Relaxed crystal structures

La2IrAuBi2 (P-4m2), relaxed in r2SCAN:
{"group": "P-4m2", "cell": {"a": 4.91, "c": 7.036}, "sites": [["Ir", "1a", 0, 0, 0], ["Au", "1c", 0.5, 0.5, 0.5], ["La", "2g", 0, 0.5, 0.2452], ["Bi", "2g", 0, 0.5, 0.7678]]}

SrLa3Bi3Te (P4/mmm), relaxed in r2SCAN:
{"group": "P4/mmm", "cell": {"a": 4.712, "c": 13.374}, "sites": [["Sr", "1a", 0, 0, 0], ["Te", "1c", 0.5, 0.5, 0], ["Bi", "2g", 0, 0, 0.2521], ["La", "2h", 0.5, 0.5, 0.2509], ["La", "1b", 0, 0, 0.5], ["Bi", "1d", 0.5, 0.5, 0.5]]}

SrLa4Bi4Te (I4/mmm), relaxed in r2SCAN:
{"group": "I4/mmm", "cell": {"a": 4.712, "c": 33.41}, "sites": [["Sr", "2a", 0, 0, 0], ["Te", "2b", 0, 0, 0.5], ["Bi", "4e", 0, 0, 0.101], ["La", "4e", 0, 0, 0.2003], ["Bi", "4e", 0, 0, 0.3001], ["La", "4e", 0, 0, 0.3996]]}

BaLa4Bi4Te (I4/mmm), relaxed in r2SCAN:
{"group": "I4/mmm", "cell": {"a": 4.757, "c": 33.767}, "sites": [["Ba", "2a", 0, 0, 0], ["Te", "2b", 0, 0, 0.5], ["Bi", "4e", 0, 0, 0.1034], ["La", "4e", 0, 0, 0.2012], ["Bi", "4e", 0, 0, 0.2997], ["La", "4e", 0, 0, 0.398]]}

CaLa3Bi3Te (P4/mmm), relaxed in r2SCAN:
{"group": "P4/mmm", "cell": {"a": 4.678, "c": 13.201}, "sites": [["Ca", "1a", 0, 0, 0], ["Te", "1c", 0.5, 0.5, 0], ["Bi", "2g", 0, 0, 0.247], ["La", "2h", 0.5, 0.5, 0.2479], ["La", "1b", 0, 0, 0.5], ["Bi", "1d", 0.5, 0.5, 0.5]]}
